Relaxed surfaces of Fe3Al3Si2 (P1)

Miller indices refer to the conventional cell with roughly a = 4.7 Å, b = 6.3 Å, c = 7.4 Å, alpha = 101.0°, beta = 105.2°, gamma = 102.1°. A slab's termination, or an adsorbate's site, needn't be the most stable one. Unless it was free, the lattice is the bulk crystal's, which may come from another functional.

A (010) slab (24 Al, 24 Fe and 16 Si atoms), relaxed in RPBE with the first 20 atoms held:
64
Lattice="7.4822 0 0 -2.4502 9.1295 0 0 0 25.1268" pbc="T T F"
Fe 0.309 2.539 11.346
Fe -0.916 7.104 11.346
Fe 5.059 2.912 11.529
Fe 3.834 7.476 11.529
Al 5.105 0.468 11.557
Al 3.88 5.033 11.557
Al 2.782 1.923 11.652
Al 1.557 6.488 11.652
Si 0.369 0.079 12.08
Si -0.856 4.644 12.08
Al 1.361 3.953 13.047
Al 0.136 8.518 13.047
Al 6.429 2.088 13.507
Al 5.204 6.653 13.507
Fe 4.176 1.121 13.694
Fe 1.375 1.523 13.749
Al 4.077 3.521 13.664
Fe 2.951 5.685 13.694
Fe 0.15 6.088 13.749
Al 2.852 8.086 13.664
Al 3.345 1.23 7.093
Al 2.12 5.795 7.093
Al 6.036 0.601 7.463
Al 0.005 3.62 7.537
Al 4.811 5.166 7.463
Al -1.22 8.184 7.537
Fe 5.19 2.839 7.719
Fe 3.965 7.403 7.719
Fe 2.562 3.477 7.885
Fe 1.337 8.042 7.885
Al 1.492 1.702 9.122
Al 0.267 6.266 9.122
Fe 3.989 1.185 9.525
Fe 2.764 5.75 9.525
Si 6.262 2.034 9.629
Si 4.053 3.597 9.563
Si 5.037 6.598 9.629
Si 2.828 8.162 9.563
Fe -1.17 4.474 9.792
Fe -2.395 9.038 9.792
Si 1.257 4.086 9.925
Si 0.032 8.651 9.925
Al -0.848 4.513 15.162
Al -2.073 9.077 15.162
Si 2.906 1.918 15.538
Fe 1.65 4.02 15.475
Si 1.681 6.483 15.538
Fe 0.425 8.585 15.475
Si 5.1 0.33 15.678
Fe 5.226 2.718 15.679
Si 3.875 4.895 15.678
Fe 4.001 7.283 15.679
Si 0.155 2.343 15.963
Si -1.07 6.908 15.963
Fe 6.638 0.703 17.283
Fe 5.412 5.268 17.283
Fe 3.955 1.208 17.51
Fe 2.729 5.773 17.51
Al 1.656 0.458 17.597
Al 0.431 5.022 17.597
Al 3.039 3.405 17.73
Al 1.814 7.969 17.73
Si 5.666 2.849 17.928
Si 4.441 7.414 17.928

A (010) slab with N added as an adsorbate (24 Al, 24 Fe, 1 N and 16 Si atoms), relaxed in RPBE with the first 42 atoms held:
65
Lattice="7.4822 0 0 -2.4502 9.1295 0 0 0 25.1268" pbc="T T F"
Si 5.666 2.849 5.949
Si 4.441 7.414 5.949
Al 3.039 3.405 6.147
Al 1.814 7.969 6.147
Al 1.656 0.458 6.279
Al 0.431 5.022 6.279
Fe 3.955 1.208 6.367
Fe 2.729 5.773 6.367
Fe 6.638 0.703 6.594
Fe 5.412 5.268 6.594
Si 0.155 2.343 7.914
Si -1.07 6.908 7.914
Si 5.1 0.33 8.199
Fe 5.226 2.718 8.197
Si 3.875 4.895 8.199
Fe 4.001 7.283 8.197
Si 2.906 1.918 8.339
Si 1.681 6.483 8.339
Fe 1.65 4.02 8.401
Fe 0.425 8.585 8.401
Al -0.848 4.513 8.715
Al -2.073 9.077 8.715
Fe 1.375 1.523 10.128
Fe 0.15 6.088 10.128
Fe 4.176 1.121 10.183
Al 4.077 3.521 10.213
Fe 2.951 5.685 10.183
Al 2.852 8.086 10.213
Al 6.429 2.088 10.37
Al 5.204 6.653 10.37
Al 1.361 3.953 10.83
Al 0.136 8.518 10.83
Si 0.369 0.079 11.797
Si -0.856 4.644 11.797
Al 2.782 1.923 12.225
Al 1.557 6.488 12.225
Al 5.105 0.468 12.32
Fe 5.059 2.912 12.348
Al 3.88 5.033 12.32
Fe 3.834 7.476 12.348
Fe 0.309 2.539 12.531
Fe -0.916 7.104 12.531
Si 1.256 4.1 13.888
Si 0.061 8.628 13.973
Fe -1.126 4.407 14.129
Fe -2.372 9.042 14.107
Si 6.263 2.013 14.213
Si 5.035 6.588 14.197
Si 4.065 3.644 14.333
Si 2.852 8.145 14.322
Fe 4.006 1.219 14.382
Fe 2.757 5.72 14.361
Al 1.521 1.699 14.705
Al 0.269 6.23 14.758
Fe 1.334 7.972 15.966
Fe 2.588 3.397 16.101
Fe 4.064 7.352 16.151
Al 6.09 0.549 16.331
Fe 5.155 2.869 16.284
Al 0.054 3.622 16.286
Al -1.172 8.135 16.339
Al 5.168 5.285 16.382
Al 3.36 1.017 16.796
Al 2.245 5.81 16.777
N 3.749 2.852 17.319

A (010) slab with N added as an adsorbate (24 Al, 24 Fe, 1 N and 16 Si atoms), relaxed in RPBE with the first 42 atoms held:
65
Lattice="7.4822 0 0 -2.4502 9.1295 0 0 0 25.1268" pbc="T T F"
Al 3.345 1.23 5.843
Al 2.12 5.795 5.843
Al 6.036 0.601 6.213
Al 4.811 5.166 6.213
Al 0.005 3.62 6.287
Al -1.22 8.184 6.287
Fe 5.19 2.839 6.469
Fe 3.965 7.403 6.469
Fe 2.562 3.477 6.635
Fe 1.337 8.042 6.635
Al 1.492 1.702 7.872
Al 0.267 6.266 7.872
Fe 3.989 1.185 8.275
Si 4.053 3.597 8.313
Fe 2.764 5.75 8.275
Si 2.828 8.162 8.313
Si 6.262 2.034 8.379
Si 5.037 6.598 8.379
Fe -1.17 4.474 8.542
Fe -2.395 9.038 8.542
Si 1.257 4.086 8.675
Si 0.032 8.651 8.675
Fe 0.309 2.539 10.096
Fe -0.916 7.104 10.096
Al 5.105 0.468 10.307
Fe 5.059 2.912 10.279
Al 3.88 5.033 10.307
Fe 3.834 7.476 10.279
Al 2.782 1.923 10.402
Al 1.557 6.488 10.402
Si 0.369 0.079 10.83
Si -0.856 4.644 10.83
Al 1.361 3.953 11.797
Al 0.136 8.518 11.797
Al 6.429 2.088 12.257
Al 5.204 6.653 12.257
Fe 4.176 1.121 12.444
Al 4.077 3.521 12.414
Fe 2.951 5.685 12.444
Al 2.852 8.086 12.414
Fe 1.375 1.523 12.499
Fe 0.15 6.088 12.499
Al -0.843 4.517 13.915
Al -2.064 9.067 13.896
Fe 1.639 4.033 14.236
Fe 0.431 8.597 14.231
Si 2.91 1.932 14.286
Si 1.674 6.49 14.284
Si 5.101 0.319 14.427
Si 3.87 4.89 14.427
Fe 4.014 7.268 14.404
Fe 5.226 2.719 14.47
Si 0.158 2.336 14.683
Si -1.054 6.913 14.711
Fe 6.672 0.659 15.995
Fe 5.382 5.35 16.079
Fe 2.746 5.801 16.241
Al 1.65 0.503 16.35
Fe 3.955 1.227 16.268
Al 3.017 3.402 16.491
Al 0.539 4.934 16.458
Al 1.728 7.958 16.468
Si 4.367 7.477 16.657
Si 5.775 2.624 16.786
N -1.074 4.239 17.146

A (010) slab with N added as an adsorbate (24 Al, 24 Fe, 1 N and 16 Si atoms), relaxed in RPBE with the first 42 atoms held:
65
Lattice="7.4822 0 0 -2.4502 9.1295 0 0 0 25.1268" pbc="T T F"
Si 5.666 2.849 5.949
Si 4.441 7.414 5.949
Al 3.039 3.405 6.147
Al 1.814 7.969 6.147
Al 1.656 0.458 6.279
Al 0.431 5.022 6.279
Fe 3.955 1.208 6.367
Fe 2.729 5.773 6.367
Fe 6.638 0.703 6.594
Fe 5.412 5.268 6.594
Si 0.155 2.343 7.914
Si -1.07 6.908 7.914
Si 5.1 0.33 8.199
Fe 5.226 2.718 8.197
Si 3.875 4.895 8.199
Fe 4.001 7.283 8.197
Si 2.906 1.918 8.339
Si 1.681 6.483 8.339
Fe 1.65 4.02 8.401
Fe 0.425 8.585 8.401
Al -0.848 4.513 8.715
Al -2.073 9.077 8.715
Fe 1.375 1.523 10.128
Fe 0.15 6.088 10.128
Fe 4.176 1.121 10.183
Al 4.077 3.521 10.213
Fe 2.951 5.685 10.183
Al 2.852 8.086 10.213
Al 6.429 2.088 10.37
Al 5.204 6.653 10.37
Al 1.361 3.953 10.83
Al 0.136 8.518 10.83
Si 0.369 0.079 11.797
Si -0.856 4.644 11.797
Al 2.782 1.923 12.225
Al 1.557 6.488 12.225
Al 5.105 0.468 12.32
Fe 5.059 2.912 12.348
Al 3.88 5.033 12.32
Fe 3.834 7.476 12.348
Fe 0.309 2.539 12.531
Fe -0.916 7.104 12.531
Si 1.264 4.084 13.944
Si 0.009 8.663 13.919
Fe -1.167 4.476 14.088
Fe -2.376 9.026 14.099
Si 6.269 2.029 14.234
Si 5.03 6.586 14.241
Si 4.061 3.601 14.321
Fe 2.751 5.774 14.33
Si 2.838 8.18 14.318
Fe 3.984 1.16 14.381
Al 0.268 6.269 14.72
Al 1.493 1.699 14.774
Fe 2.534 3.495 15.961
Fe 5.232 2.823 16.148
Fe 3.942 7.378 16.142
Fe 1.292 8.006 16.06
Al 0.027 3.626 16.331
Al 6.127 0.621 16.408
Al 4.839 5.157 16.409
Al -1.365 8.21 16.417
Al 2.176 5.758 16.748
Al 3.379 1.429 16.926
N 0.219 8.836 17.202

A (010) slab (24 Al, 24 Fe and 16 Si atoms), relaxed in RPBE with the first 42 atoms held:
64
Lattice="7.4822 0 0 -2.4502 9.1295 0 0 0 25.1268" pbc="T T F"
Si 5.666 2.849 5.949
Si 4.441 7.414 5.949
Al 3.039 3.405 6.147
Al 1.814 7.969 6.147
Al 1.656 0.458 6.279
Al 0.431 5.022 6.279
Fe 3.955 1.208 6.367
Fe 2.729 5.773 6.367
Fe 6.638 0.703 6.594
Fe 5.412 5.268 6.594
Si 0.155 2.343 7.914
Si -1.07 6.908 7.914
Si 5.1 0.33 8.199
Fe 5.226 2.718 8.197
Si 3.875 4.895 8.199
Fe 4.001 7.283 8.197
Si 2.906 1.918 8.339
Si 1.681 6.483 8.339
Fe 1.65 4.02 8.401
Fe 0.425 8.585 8.401
Al -0.848 4.513 8.715
Al -2.073 9.077 8.715
Fe 1.375 1.523 10.128
Fe 0.15 6.088 10.128
Fe 4.176 1.121 10.183
Al 4.077 3.521 10.213
Fe 2.951 5.685 10.183
Al 2.852 8.086 10.213
Al 6.429 2.088 10.37
Al 5.204 6.653 10.37
Al 1.361 3.953 10.83
Al 0.136 8.518 10.83
Si 0.369 0.079 11.797
Si -0.856 4.644 11.797
Al 2.782 1.923 12.225
Al 1.557 6.488 12.225
Al 5.105 0.468 12.32
Fe 5.059 2.912 12.348
Al 3.88 5.033 12.32
Fe 3.834 7.476 12.348
Fe 0.309 2.539 12.531
Fe -0.916 7.104 12.531
Si 1.256 4.087 13.952
Si 0.031 8.651 13.953
Fe -1.17 4.472 14.086
Fe -2.395 9.037 14.086
Si 6.261 2.033 14.247
Si 5.036 6.598 14.248
Si 4.052 3.597 14.313
Si 2.827 8.161 14.313
Fe 3.988 1.185 14.352
Fe 2.763 5.749 14.352
Al 1.492 1.702 14.754
Al 0.267 6.266 14.753
Fe 2.565 3.478 15.993
Fe 1.338 8.042 15.992
Fe 5.188 2.839 16.157
Fe 3.962 7.404 16.157
Al 0.005 3.621 16.339
Al -1.221 8.183 16.341
Al 6.036 0.601 16.412
Al 4.808 5.166 16.415
Al 3.345 1.228 16.783
Al 2.117 5.794 16.783

A (10-1) slab (36 Al, 36 Fe and 24 Si atoms), relaxed in r2SCAN with the first 32 atoms held:
96
Lattice="8.2696 0 0 2.3638 11.0009 0 0 0 26.0572" pbc="T T F"
Fe 3.526 1.555 11.437
Al 6.672 4.508 11.396
Fe 8.843 7.055 11.437
Al 3.719 10.009 11.396
Si 1.258 1.626 11.749
Si 6.575 7.126 11.749
Si 3.619 3.814 11.926
Si 8.936 9.315 11.926
Al 5.836 1.653 12.177
Al 1.103 4.655 12.167
Al 2.884 7.154 12.177
Al 6.42 10.155 12.167
Fe 7.735 0.187 12.365
Fe 4.782 5.688 12.365
Fe 7.828 2.865 12.712
Fe 4.875 8.365 12.712
Fe 2.135 0.193 13.345
Fe 7.452 5.693 13.345
Fe 2.176 2.809 13.57
Fe 7.492 8.31 13.57
Si 4.026 1.463 13.894
Al 5.845 3.958 13.88
Si 9.343 6.964 13.894
Al 2.892 9.459 13.88
Al 3.23 4.8 14.147
Al 8.547 10.3 14.147
Si 0.337 1.351 14.263
Si 5.654 6.851 14.263
Fe 6.318 1.584 14.649
Fe 3.365 7.085 14.649
Al 8.541 3.998 14.661
Al 5.588 9.498 14.661
Al 5.805 2.938 7.057
Al 2.852 8.439 7.057
Si 0.318 0.106 7.341
Fe 7.909 5.41 7.313
Si 5.635 5.606 7.341
Fe 4.956 10.91 7.313
Si 3.024 2.16 7.539
Si 8.341 7.66 7.539
Al 5.024 0.065 7.662
Al 2.071 5.565 7.662
Al 8.616 3.071 7.774
Al 5.663 8.571 7.774
Fe 4.007 4.143 8.1
Fe 9.323 9.644 8.1
Fe 6.965 1.325 8.334
Fe 4.012 6.825 8.334
Fe 6.687 4.176 8.987
Fe 3.734 9.676 8.987
Fe 1.347 1.297 9.228
Fe 6.663 6.798 9.228
Al 5.032 2.406 9.575
Si 8.586 5.497 9.609
Al 2.079 7.906 9.575
Si 5.633 10.997 9.609
Al 2.411 3.271 9.769
Al 7.728 8.771 9.769
Si 4.858 5.33 9.94
Si 10.174 10.831 9.94
Fe 5.526 0.054 10.319
Al 7.753 2.472 10.328
Fe 2.573 5.554 10.319
Al 4.8 7.972 10.328
Al 2.191 0.572 15.714
Fe 4.307 3.098 15.75
Al 7.507 6.072 15.714
Fe 9.624 8.598 15.75
Si 2.054 3.156 16.07
Si 7.371 8.657 16.07
Si 4.41 5.353 16.306
Si 9.727 10.853 16.306
Al 4.868 0.718 16.444
Al 1.915 6.219 16.444
Al 6.591 3.218 16.457
Al 3.638 8.718 16.457
Fe 8.525 1.739 16.648
Fe 5.572 7.239 16.648
Fe 8.623 4.398 17.1
Fe 5.67 9.899 17.1
Fe 2.956 1.737 17.707
Fe 8.273 7.238 17.707
Fe 2.941 4.335 17.884
Fe 8.258 9.836 17.884
Al 1.354 0.078 18.204
Al 6.67 5.578 18.204
Si 4.822 2.979 18.253
Si 1.869 8.479 18.253
Al 6.921 0.892 18.635
Si 1.166 2.779 18.646
Al 3.968 6.393 18.635
Si 6.483 8.279 18.646
Fe 7.173 3.286 18.809
Fe 4.22 8.786 18.809
Al 4.212 0.191 18.958
Al 1.259 5.691 18.958

A (010) slab (24 Al, 24 Fe and 16 Si atoms), relaxed in r2SCAN with the first 20 atoms held:
64
Lattice="7.4034 0 0 -2.4312 8.9963 0 0 0 24.9871" pbc="T T F"
Fe 0.231 2.516 11.314
Fe -0.985 7.014 11.314
Al 4.97 0.5 11.517
Fe 4.942 2.91 11.473
Al 3.755 4.998 11.517
Fe 3.726 7.408 11.473
Al 2.72 1.945 11.583
Al 1.505 6.443 11.583
Si 0.267 0.119 12.008
Si -0.949 4.618 12.008
Al 1.259 3.952 12.979
Al 0.044 8.45 12.979
Al 6.244 2.119 13.432
Al 5.028 6.617 13.432
Fe 4.025 1.157 13.625
Fe 1.287 1.573 13.647
Al 3.928 3.519 13.57
Fe 2.809 5.655 13.625
Fe 0.071 6.071 13.647
Al 2.712 8.017 13.57
Al 3.232 1.19 7.026
Al 2.017 5.688 7.026
Al 5.912 0.592 7.409
Al 4.697 5.09 7.409
Al 0.018 3.547 7.469
Al -1.198 8.045 7.469
Fe 5.093 2.786 7.719
Fe 3.877 7.284 7.719
Fe 2.554 3.414 7.825
Fe 1.338 7.912 7.825
Al 1.433 1.656 9.077
Al 0.218 6.154 9.077
Fe 3.909 1.213 9.456
Fe 2.694 5.711 9.456
Si 6.151 1.906 9.641
Si 3.938 3.618 9.565
Si 4.936 6.404 9.641
Si 2.723 8.117 9.565
Fe 6.237 4.309 9.672
Fe 5.022 8.808 9.672
Si 1.214 4.04 9.865
Si -0.001 8.539 9.865
Al 0.259 0.019 15.069
Al -0.957 4.518 15.069
Si 2.766 2.026 15.425
Fe 1.495 4.105 15.428
Si 1.55 6.524 15.425
Fe 0.28 8.603 15.428
Si 4.951 0.346 15.545
Si 3.735 4.845 15.545
Fe 5.062 2.721 15.599
Fe 3.847 7.22 15.599
Si 0.027 2.41 15.871
Si -1.188 6.908 15.871
Fe 6.391 0.771 17.232
Fe 5.176 5.269 17.232
Fe 3.836 1.253 17.415
Fe 2.621 5.751 17.415
Al 1.515 0.54 17.51
Al 0.3 5.038 17.51
Al 2.91 3.424 17.657
Al 1.694 7.923 17.657
Si 5.517 2.969 17.841
Si 4.301 7.467 17.841

A (011) slab (36 Al, 36 Fe and 24 Si atoms), relaxed in r2SCAN with the first 36 atoms held:
96
Lattice="9.319 0 0 -4.0265 10.5069 0 0 0 25.6462" pbc="T T F"
Al 2.348 5.968 10.538
Al 7.008 5.968 10.538
Al 1.168 1.868 11.089
Al 5.827 1.868 11.089
Si 0.991 8.584 11.366
Si 5.65 8.584 11.366
Al -1.173 3.387 11.745
Al 3.487 3.387 11.745
Fe -1.43 7.996 11.815
Fe 3.229 7.996 11.815
Al 3.845 0.347 12.045
Al 8.505 0.347 12.045
Fe 1.183 4.253 11.963
Fe 5.843 4.253 11.963
Fe -2.507 10.332 12.347
Fe 2.153 10.332 12.347
Al -0.058 6.201 12.363
Al 4.601 6.201 12.363
Si -2.377 6.257 13.184
Si 2.283 6.257 13.184
Fe 0.067 2.146 13.371
Fe 4.727 2.146 13.371
Al 2.372 1.682 13.619
Al 7.032 1.682 13.619
Fe 1.07 8.178 13.619
Fe 5.729 8.178 13.619
Fe -1.152 4.503 13.876
Fe 3.508 4.503 13.876
Si -1.253 9.057 13.861
Si 3.407 9.057 13.861
Si 1.144 3.968 14.278
Si 5.803 3.968 14.278
Al 0.417 0.058 14.557
Al 5.076 0.058 14.557
Al -0.13 6.466 15.109
Al 4.529 6.466 15.109
Al -1.34 7.789 7.12
Al 3.319 7.789 7.12
Si 2.196 3.892 7.267
Si 6.856 3.892 7.267
Al 0.877 9.424 7.58
Al 5.536 9.424 7.58
Fe -0.13 3.656 7.777
Fe 4.53 3.656 7.777
Al 1.039 6.126 7.856
Al 5.698 6.126 7.856
Fe -1.483 10.007 8.128
Fe 3.176 10.007 8.128
Al 1.232 1.589 8.185
Al 5.891 1.589 8.185
Fe -1.287 5.681 8.266
Fe 3.373 5.681 8.266
Si 3.564 1.675 9.079
Si 8.223 1.675 9.079
Fe -2.636 8.031 9.254
Fe 2.023 8.031 9.254
Fe 2.385 3.602 9.62
Fe 7.045 3.602 9.62
Al -0.329 7.591 9.58
Al 4.331 7.591 9.58
Fe -3.884 10.415 9.817
Fe 0.775 10.415 9.817
Si 0.049 4.504 9.901
Si 4.708 4.504 9.901
Si -1.587 9.846 10.34
Si 3.072 9.846 10.34
Si -0.947 2.692 15.374
Si 3.713 2.692 15.374
Al -2.469 7.948 15.729
Al 2.191 7.948 15.729
Fe 1.308 2.076 15.866
Fe 5.968 2.076 15.866
Fe -0.127 8.819 15.941
Fe 4.532 8.819 15.941
Al 2.507 4.967 16.066
Al 7.167 4.967 16.066
Fe 0.202 4.472 16.386
Fe 4.861 4.472 16.386
Al 2.628 0.233 16.551
Al 7.288 0.233 16.551
Si 0.292 0.278 17.317
Si 4.952 0.278 17.317
Fe -1.182 6.757 17.43
Fe 3.478 6.757 17.43
Fe 3.767 2.324 17.608
Fe 8.426 2.324 17.608
Al 1.137 6.384 17.825
Al 5.797 6.384 17.825
Si 1.354 3.141 17.897
Si 6.014 3.141 17.897
Fe -2.536 8.825 17.959
Fe 2.124 8.825 17.959
Si -0.209 8.651 18.334
Si 4.45 8.651 18.334
Al -1.066 4.602 18.512
Al 3.593 4.602 18.512

A (01-1) slab (24 Al, 24 Fe and 16 Si atoms), relaxed in r2SCAN with the first 26 atoms held:
64
Lattice="8.2696 0 0 1.6112 9.1787 0 0 0 23.9931" pbc="T T F"
Fe 7.735 3.522 10.119
Fe 8.54 8.111 10.119
Fe 2.135 4.447 10.441
Fe 2.941 9.037 10.441
Al 1.355 2.215 10.907
Al 2.161 6.804 10.907
Al 4.056 2.991 11.027
Al 4.862 7.58 11.027
Al 5.378 0.315 11.551
Al 6.183 4.905 11.551
Si 6.572 2.482 11.738
Si 7.378 7.072 11.738
Al 8.798 4.372 12.255
Al 9.603 8.962 12.255
Al 2.419 0.532 12.479
Al 3.224 5.122 12.479
Fe 2.512 2.906 12.896
Fe 3.317 7.496 12.896
Fe 5.129 3.697 13.234
Fe 5.934 8.286 13.234
Fe 6.479 1.267 13.705
Si 4.211 1.585 13.742
Fe 7.285 5.857 13.705
Si 5.017 6.174 13.742
Al 0.52 1.997 13.859
Al 1.325 6.586 13.859
Al 4.758 1.589 7.305
Al 7.484 2.515 7.277
Al 5.563 6.179 7.305
Al 8.29 7.105 7.277
Fe 6.828 0.296 7.673
Fe 7.634 4.885 7.673
Fe 1.358 1.305 8.184
Fe 2.164 5.894 8.184
Si 1.203 3.687 8.261
Si 2.009 8.276 8.261
Fe 3.358 3.15 8.69
Al 5.745 3.841 8.7
Fe 4.164 7.739 8.69
Al 6.55 8.431 8.7
Si 3.258 0.851 9.465
Si 4.063 5.441 9.465
Si 7.74 1.105 9.654
Fe 5.523 1.587 9.683
Si 8.546 5.694 9.654
Fe 6.328 6.176 9.683
Si 7.004 3.585 14.6
Si 7.809 8.175 14.6
Fe 1.082 4.279 14.699
Fe 1.888 8.868 14.699
Si 3.335 3.823 14.926
Si 4.141 8.412 14.926
Fe 2.43 1.63 15.342
Fe 3.236 6.219 15.342
Fe 5.159 2.582 15.642
Fe 5.964 7.171 15.642
Al 7.076 1.229 16.137
Al 7.881 5.819 16.137
Al 4.443 0.348 16.166
Al 5.249 4.938 16.166
Al 0.869 3.035 16.748
Al 1.674 7.624 16.748
Si 1.127 0.626 17.043
Si 1.933 5.215 17.043
